Relaxed structures: P63/mmc Ti2GaN(0001) on 4H SiC(0001)B

4 cells of Ti2GaN(0001) on 4 of SiC(0001)B, with [2-1-10] along [11-20]; the film is strained by +2.7% and +2.7% in the plane and −1.5% along its normal. The learned potential PET-MAD placed the film on the substrate, for up to three pairs of terminations. DFT then relaxed up to 6 Å on each side of the interface, with the rest of the substrate held and the rest of the film rigid, and the same atoms of each slab alone.

The interface (40 C, 8 Ga, 8 N, 40 Si and 16 Ti atoms), relaxed in r2SCAN+rVV10:
112
Lattice="6.1479 0 0 3.074 5.3243 0 0 0 50.4" pbc="T T F"
C 7.685 4.431 6.776
Si 4.61 0.685 7.888
Si 2.901 3.646 7.887
Si 6.318 3.648 7.891
C 4.608 2.66 8.245
Si 1.534 0.886 8.465
C 0.013 0.008 8.726
C 3.054 0.009 8.726
C 1.534 2.643 8.727
Si 4.61 2.663 10.413
Si 7.682 2.668 10.6
Si 6.152 5.321 10.601
Si 9.212 5.32 10.601
C 3.091 1.785 11.152
C 6.128 1.784 11.151
C 4.608 4.417 11.151
C 7.682 4.436 11.188
Si 3.074 1.775 13.063
Si 6.148 1.775 13.063
Si 4.611 4.437 13.063
Si 7.685 4.437 13.063
C 0 0 13.693
C 3.074 0 13.693
C 1.537 2.662 13.693
C 4.611 2.662 13.693
Si 0 0 15.579
Si 3.074 0 15.579
Si 1.537 2.662 15.579
Si 4.611 2.662 15.579
C 1.537 0.887 16.202
C 4.611 0.887 16.202
C 3.074 3.549 16.202
C 6.148 3.549 16.202
Si 1.537 0.887 18.094
Si 4.611 0.887 18.094
Si 3.074 3.549 18.094
Si 6.148 3.549 18.094
C 0 0 18.725
C 3.074 0 18.725
C 1.537 2.662 18.725
C 4.611 2.662 18.725
Si 0 0 20.61
Si 3.074 0 20.61
Si 1.537 2.662 20.61
Si 4.611 2.662 20.61
C 3.074 1.775 21.234
C 6.148 1.775 21.234
C 4.611 4.437 21.234
C 7.685 4.437 21.234
Si 3.074 1.775 23.125
Si 6.148 1.775 23.125
Si 4.611 4.437 23.125
Si 7.685 4.437 23.125
C 0 0 23.756
C 3.074 0 23.756
C 1.537 2.662 23.756
C 4.611 2.662 23.756
Si 0 0 25.642
Si 3.074 0 25.642
Si 1.537 2.662 25.642
Si 4.611 2.662 25.642
C 1.537 0.887 26.282
C 4.611 0.886 26.263
C 3.073 3.55 26.263
C 6.149 3.55 26.263
Si 4.612 0.88 28.15
Si 3.068 3.553 28.15
Si 6.155 3.553 28.15
Si 1.537 0.887 28.19
C 4.611 2.662 28.76
C 7.686 2.677 28.793
C 6.162 5.317 28.793
C 9.209 5.316 28.794
Si 4.612 2.662 30.613
Si 7.689 2.722 30.691
Si 6.202 5.296 30.691
Si 9.166 5.291 30.693
C 3.074 1.774 31.289
C 6.152 1.775 31.287
C 4.614 4.439 31.287
Ti 4.611 0.864 32.697
Ti 3.054 3.56 32.697
Ti 6.163 3.558 32.699
Ti 1.534 0.886 32.797
N 4.61 2.661 33.906
N 7.685 2.672 33.915
N 6.158 5.319 33.915
N 9.213 5.319 33.917
Ti 3.072 1.773 35
Ti 6.155 1.775 35
Ti 4.615 4.442 35
Ti 7.688 4.438 34.995
Ga 1.544 0.89 37.131
Ga 4.618 0.89 37.131
Ga 3.081 3.552 37.131
Ga 6.155 3.552 37.131
Ti 3.075 1.777 39.245
Ti 6.149 1.777 39.245
Ti 4.612 4.439 39.245
Ti 7.686 4.439 39.245
N 3.075 0.003 40.366
N 6.149 0.003 40.366
N 4.612 2.665 40.366
N 7.686 2.665 40.366
Ti 1.539 0.889 41.49
Ti 4.613 0.889 41.49
Ti 3.076 3.551 41.49
Ti 6.15 3.551 41.49
Ga 3.078 1.775 43.62
Ga 6.152 1.775 43.62
Ga 4.615 4.437 43.62
Ga 7.689 4.437 43.62

The strained slab of P63/mmc Ti2GaN(0001) alone (8 Ga, 8 N and 16 Ti atoms), relaxed in r2SCAN+rVV10:
32
Lattice="6.1479 0 0 3.074 5.3243 0 0 0 24" pbc="T T F"
Ti 1.545 0.886 6.57
Ti 4.619 0.886 6.57
Ti 3.082 3.549 6.57
Ti 6.155 3.549 6.57
N 1.54 2.659 7.662
N 4.614 2.659 7.662
N 3.077 5.321 7.662
N 6.151 5.321 7.662
Ti 3.074 1.77 8.787
Ti 6.149 1.77 8.787
Ti 4.611 4.432 8.787
Ti 7.686 4.432 8.787
Ga 1.544 0.885 10.918
Ga 4.618 0.885 10.918
Ga 3.081 3.547 10.918
Ga 6.155 3.547 10.918
Ti 3.075 1.772 13.033
Ti 6.149 1.772 13.033
Ti 4.612 4.434 13.033
Ti 7.686 4.434 13.033
N 1.538 2.66 14.154
N 4.612 2.66 14.154
N 3.075 5.322 14.154
N 6.149 5.322 14.154
Ti 1.539 0.884 15.277
Ti 4.613 0.884 15.277
Ti 3.076 3.546 15.277
Ti 6.15 3.546 15.277
Ga 3.079 1.77 17.408
Ga 6.153 1.77 17.408
Ga 4.616 4.432 17.408
Ga 7.69 4.432 17.408
